Relaxed point defects in Mg7Al22O40 (Cm)

Each is one defect in a periodic cell, named by the atoms that it adds and removes. Nearby atoms may have rearranged, and its site needn't be the most stable one. Unless it was free, the lattice is the bulk crystal's, which may come from another functional.

One interstitial Na atom (Al66Mg21NaO120, charge -1), loosely relaxed in r2SCAN:
208
Lattice="9.8203 0 0.0034 4.9101 8.517 0.0017 -3.3578 0 23.1524" pbc="T T T"
O 1.843 0.001 0.734
O 4.066 1.269 0.75
O 6.753 2.834 0.733
O 4.066 4.401 0.744
O 11.666 5.671 0.73
O 4.067 6.943 0.743
O 8.974 7.243 0.749
O 8.977 1.566 0.751
O 8.975 4.108 0.753
O 1.687 2.839 0.876
O 6.596 5.674 0.874
O 11.508 8.51 0.872
Al 2.503 1.418 1.825
Al 7.414 1.415 1.819
Al 9.869 2.839 1.834
Al 2.504 4.259 1.822
Al 7.411 4.251 1.821
Al 4.954 5.673 1.822
Al 7.41 7.099 1.82
Al 12.324 7.086 1.817
Al 9.867 8.51 1.825
O 8.222 2.834 2.822
O 3.316 5.674 2.817
O 8.223 8.514 2.821
O 5.867 1.248 2.947
O 5.858 4.408 2.949
O 5.858 6.941 2.949
O 10.775 7.238 2.948
O 12.966 8.507 2.948
O 0.959 1.585 2.957
O 3.145 2.842 2.956
O 10.779 4.108 2.96
O 8.041 5.674 2.953
Mg 0.053 0.009 3.551
Mg 4.962 2.823 3.555
Mg 9.855 5.672 3.568
Al 6.574 5.674 4.14
Al 11.505 8.496 4.139
Al 1.69 2.853 4.167
Mg 3.302 0.011 4.744
Mg 8.226 2.826 4.747
Mg 3.312 5.666 4.748
O 7.311 1.235 5.395
O 2.409 1.594 5.42
O 10.045 2.873 5.418
O 2.416 4.108 5.442
O 7.293 4.404 5.404
O 5.126 5.673 5.408
O 7.295 6.941 5.404
O 12.231 7.244 5.41
O 10.044 8.474 5.396
O 0.089 0.062 5.495
O 4.994 2.769 5.495
O 9.793 5.672 5.518
Al 8.249 0.009 6.462
Al 5.766 1.376 6.464
Al 0.873 1.476 6.514
Al 3.315 2.82 6.543
Al 5.751 4.217 6.458
Al 10.688 4.254 6.531
Al 8.178 5.672 6.459
Al 5.748 7.122 6.459
Al 10.669 7.069 6.459
O 4.19 1.405 7.525
O 9.055 1.393 7.509
O 4.339 3.934 7.538
O 6.572 5.679 7.545
O 4.279 7.383 7.514
O 1.619 0.028 7.598
O 6.561 2.77 7.599
O 1.666 2.852 7.589
O 8.996 4.35 7.593
O 11.152 5.703 7.559
O 8.998 7.026 7.601
O 11.482 8.482 7.556
Al 3.305 0.031 8.245
Al 8.26 2.821 8.237
Na 3.334 5.627 8.246
Al 9.796 5.71 8.771
Al 4.974 8.468 8.821
Al 5.075 2.847 8.864
Al 6.47 5.692 9.362
Al 11.43 8.501 9.379
O 0.522 1.338 9.798
O 5.622 1.396 9.858
Al 1.604 2.774 9.877
O 3.53 2.819 9.891
O 5.593 4.29 9.885
O 10.461 4.491 9.94
O 8.217 5.723 9.934
O 5.53 7.073 9.861
O 13.134 8.462 9.941
O 8.28 2.869 9.967
O 10.572 7.005 9.972
O 8.342 8.504 9.975
O 3.247 5.674 10.328
Al 4.104 1.429 11.076
Al 8.927 1.415 11.058
Al 4.155 4.248 11.09
Al 8.856 4.216 11.06
Al 11.441 5.644 11.117
Al 4.142 7.103 11.089
Al 8.882 7.143 11.06
O 9.794 5.682 12.102
O 7.388 1.422 12.203
O 9.502 2.835 12.235
O 4.733 2.878 12.169
O 7.43 4.289 12.226
O 2.416 7.023 12.234
O 7.501 7.079 12.25
O 4.683 8.503 12.151
O 9.728 8.471 12.184
O 2.673 1.298 12.274
O 2.492 4.478 12.319
O 4.832 5.723 12.274
Al 1.647 2.78 12.413
Al 6.529 0.023 12.773
Al 6.567 5.697 12.792
Al 7.95 2.829 13.248
Al 8.066 8.482 13.308
Al 3.225 5.724 13.391
Al -0.137 0.036 13.896
Al 4.733 2.836 13.914
Al 9.694 5.664 13.922
O 1.649 2.833 14.431
O 3.926 1.347 14.533
O -1.052 1.47 14.498
O 6.508 2.848 14.517
O 8.782 4.228 14.497
O 3.912 4.339 14.523
O 3.897 7.065 14.515
O 8.822 7.143 14.507
O 6.53 8.495 14.518
O 1.621 5.709 14.554
O 6.542 5.692 14.569
O 11.451 8.515 14.555
Al 2.359 1.46 15.594
Mg -0.058 2.84 15.552
Al 2.349 4.218 15.607
Mg 4.84 0.002 15.661
Al 7.281 1.403 15.667
Al 7.286 4.287 15.666
Mg 4.844 5.685 15.679
Al 2.358 7.124 15.689
Al 7.278 7.081 15.679
O -1.851 0.003 16.723
O 3.113 0 16.694
O 0.896 1.545 16.707
O 3.051 2.842 16.679
O 8.037 2.845 16.688
O 0.891 4.131 16.714
O 3.114 5.683 16.702
O 7.973 5.684 16.727
O 5.817 1.308 16.766
O 5.818 4.377 16.767
O 5.811 6.984 16.775
O 10.714 7.224 16.779
Mg -0.023 0.019 17.405
Mg 4.866 2.842 17.402
Mg 9.798 5.666 17.407
Al 6.469 0.008 17.935
Al 1.551 2.836 17.886
Al 6.474 5.679 17.934
Al 3.144 0 18.5
Al 8.055 2.841 18.498
Al 3.145 5.68 18.506
O 4.884 0.005 19.101
O 7.206 1.37 19.083
O 2.288 1.476 19.057
O -0.024 2.838 19.079
O 2.288 4.202 19.058
O 7.205 4.312 19.082
O 4.885 5.677 19.102
O 7.205 7.045 19.086
O 2.294 7.153 19.083
O 0.039 0.001 19.312
O 4.949 2.84 19.311
O 9.861 5.677 19.313
Mg -1.671 0.002 20.304
Al 0.751 1.393 20.31
Al 5.66 1.449 20.32
Mg 3.236 2.839 20.292
Al 5.66 4.231 20.319
Al 0.753 4.284 20.308
Mg 8.15 5.676 20.306
Al 5.662 7.127 20.321
Al 10.573 7.068 20.32
O 6.401 0.001 21.203
O 1.493 2.838 21.191
O 6.402 5.677 21.204
O 1.468 0.003 21.417
O 6.374 2.839 21.422
O 1.469 5.674 21.413
O -0.7 1.306 21.485
O 4.205 1.537 21.485
O 4.206 4.14 21.486
O 9.121 4.37 21.483
O 9.121 6.977 21.488
O 4.209 7.216 21.489
Mg 8.178 2.839 22.09
Mg 3.271 5.678 22.086
Mg 8.182 8.513 22.085
Al -0.031 0.002 22.635
Al 4.877 2.837 22.636
Al 9.791 5.671 22.634
Mg 1.582 2.834 23.135
Mg 6.491 5.674 23.145
Mg 1.581 8.514 23.142

One interstitial Na atom (Al66Mg21NaO120, atomic moments summing to 0.6 μB), loosely relaxed in r2SCAN:
208
Lattice="9.8203 0 0.0034 4.9101 8.517 0.0017 -3.3578 0 23.1524" pbc="T T T"
O 1.806 0.007 0.743
O 6.718 2.834 0.743
O 4.031 1.278 0.771
O 8.942 1.564 0.772
O 8.941 4.111 0.768
O 4.019 4.404 0.764
O 11.618 5.677 0.752
O 4.019 6.951 0.762
O 8.94 7.248 0.766
O 6.557 0.002 0.897
O 1.647 2.839 0.901
O 6.549 5.679 0.876
Al 4.917 0.003 1.838
Al 2.465 1.416 1.83
Al 7.376 1.424 1.83
Al 9.825 2.839 1.842
Al 2.461 4.266 1.831
Al 7.368 4.254 1.812
Al 4.908 5.678 1.823
Al 7.367 7.105 1.813
Al 12.281 7.092 1.831
O 3.273 0.002 2.83
O 8.183 2.84 2.832
O 3.265 5.678 2.833
O 5.816 4.408 2.949
O 7.993 5.68 2.947
O 5.815 6.95 2.949
O 8.012 -0.001 2.979
O 5.828 1.266 2.985
O 0.915 1.577 2.988
O 3.1 2.842 2.987
O 10.732 4.104 2.99
O 10.732 7.255 2.981
Mg 9.799 5.683 3.538
Mg 0.004 0 3.569
Mg 4.917 2.84 3.569
Al 6.534 5.679 4.113
Al 1.644 2.842 4.16
Al 11.469 8.514 4.158
Mg 3.267 0.012 4.739
Mg 8.177 2.828 4.742
Mg 3.228 5.675 4.754
O 5.08 0.007 5.439
O 7.282 1.248 5.449
O 2.364 1.59 5.45
O 7.247 4.409 5.394
O 5.061 5.678 5.352
O 7.243 6.953 5.393
O 12.163 7.253 5.447
O 9.989 2.841 5.455
O 2.34 4.102 5.468
O 9.705 5.687 5.496
O -0.004 0.025 5.563
O 4.912 2.817 5.565
Al 5.727 4.254 6.417
Al 5.723 7.109 6.411
Al 0.822 1.445 6.506
Al 5.744 1.392 6.502
Al 3.271 2.849 6.521
Al 10.553 4.298 6.459
Al 8.096 5.685 6.503
Al 10.575 7.09 6.472
Al 13.081 8.476 6.535
O 6.388 5.681 7.484
O 11.063 5.708 7.507
O 1.579 0.061 7.615
O 9.05 1.334 7.624
O 4.142 1.505 7.613
O 1.655 2.842 7.625
O 6.496 2.79 7.615
O 4.271 4.153 7.619
O 8.932 4.331 7.579
O 8.925 7.032 7.581
O 4.26 7.209 7.62
O 11.464 8.508 7.588
Al 8.199 2.84 8.309
Al 8.195 8.515 8.308
Na 2.506 4.773 8.729
Al 4.826 5.722 8.674
Al 5.054 2.802 8.887
Al 9.851 5.692 8.866
Al 5.011 8.511 8.881
Al 11.439 8.483 9.421
Al 1.562 2.71 9.483
O 5.67 7.021 9.731
O 10.532 4.223 9.849
O 5.623 4.329 9.757
O 0.672 1.316 9.929
O 5.622 1.424 9.885
O 3.369 2.861 9.933
O 10.527 7.062 9.87
O 3.445 0 10.029
O 8.356 2.828 10.032
O 8.419 5.659 10.005
O 13.199 8.483 9.955
O 3.629 5.719 10.089
Al 6.698 5.671 10.339
Al 4.114 1.409 11.107
Al 8.983 1.4 11.117
Al 9.115 4.228 11.149
Al 9.123 7.107 11.15
Al 4.055 4.269 11.211
Al 4.005 7.107 11.214
O 4.781 2.856 12.139
O 4.856 0.026 12.216
O 2.591 1.412 12.22
O 7.489 1.427 12.238
O -0.051 2.797 12.206
O 2.525 4.267 12.246
O 9.757 5.664 12.177
O 7.565 7.132 12.249
O 4.76 8.487 12.158
O 7.561 4.211 12.256
O 2.503 7.081 12.264
O 4.708 5.679 12.355
Al 6.592 5.675 12.746
Al 6.588 0.023 12.797
Al 1.686 2.814 12.788
Al 3.121 0.019 13.295
Al 8.031 2.814 13.309
Al 3.051 5.674 13.329
Al 4.761 2.843 13.911
Al 9.668 5.672 13.927
Al 4.758 8.503 13.921
O 3.893 1.361 14.509
O -1.017 1.471 14.516
O 6.522 2.835 14.523
O 8.81 4.19 14.528
O 3.871 4.299 14.533
O 6.557 5.675 14.535
O 3.87 7.048 14.539
O 8.811 7.157 14.526
O 6.525 8.516 14.517
O 6.544 0.008 14.57
O 1.635 2.826 14.562
O 1.602 5.671 14.559
Mg 4.839 5.674 15.634
Mg 4.837 0.001 15.654
Al 2.366 1.438 15.681
Al 7.275 1.395 15.687
Mg -0.072 2.832 15.654
Al 2.368 4.227 15.694
Al 7.281 4.282 15.671
Al 2.367 7.121 15.696
Al 7.282 7.067 15.669
O -1.857 0.003 16.74
O 3.053 2.828 16.739
O 8.018 2.838 16.711
O 3.115 5.673 16.72
O 7.968 5.675 16.729
O 8.019 8.513 16.708
O 5.802 1.303 16.771
O 0.893 1.529 16.767
O 0.894 4.131 16.773
O 5.806 4.375 16.756
O 5.807 6.976 16.754
O 10.714 7.217 16.777
Mg 4.876 2.843 17.428
Mg 9.787 5.674 17.429
Mg 4.877 8.508 17.429
Al 6.454 0.002 17.944
Al 1.544 2.831 17.941
Al 6.455 5.676 17.929
Al 8.039 2.837 18.524
Al 3.13 5.675 18.527
Al 8.039 8.515 18.521
O 4.867 -0.001 19.11
O 7.183 1.367 19.097
O 2.273 1.468 19.094
O -0.042 2.835 19.108
O 2.274 4.203 19.095
O 7.182 4.31 19.088
O 4.87 5.677 19.106
O 7.182 7.044 19.087
O 2.274 7.148 19.096
O 4.929 2.838 19.333
O 9.838 5.676 19.333
O 4.928 8.515 19.333
Mg -1.695 0 20.316
Al 0.728 1.391 20.331
Al 5.639 1.446 20.333
Mg 3.217 2.837 20.317
Al 5.641 4.229 20.33
Al 0.727 4.285 20.331
Mg 8.124 5.676 20.313
Al 5.64 7.124 20.33
Al 10.547 7.068 20.334
O 1.468 2.838 21.211
O 6.379 5.677 21.209
O 11.287 8.515 21.215
O 1.44 0 21.439
O 6.351 2.838 21.441
O 1.435 5.676 21.438
O -0.726 1.306 21.502
O 4.185 1.532 21.504
O 4.186 4.142 21.502
O 9.089 4.371 21.502
O 9.089 6.981 21.502
O 4.185 7.212 21.502
Mg 3.242 0 22.1
Mg 8.152 2.838 22.106
Mg 3.24 5.677 22.086
Al -0.06 0.003 22.64
Al 4.851 2.837 22.642
Al 9.751 5.677 22.642
Mg 1.545 2.842 23.146
Mg 6.45 5.679 23.144
Mg 11.364 8.514 23.15
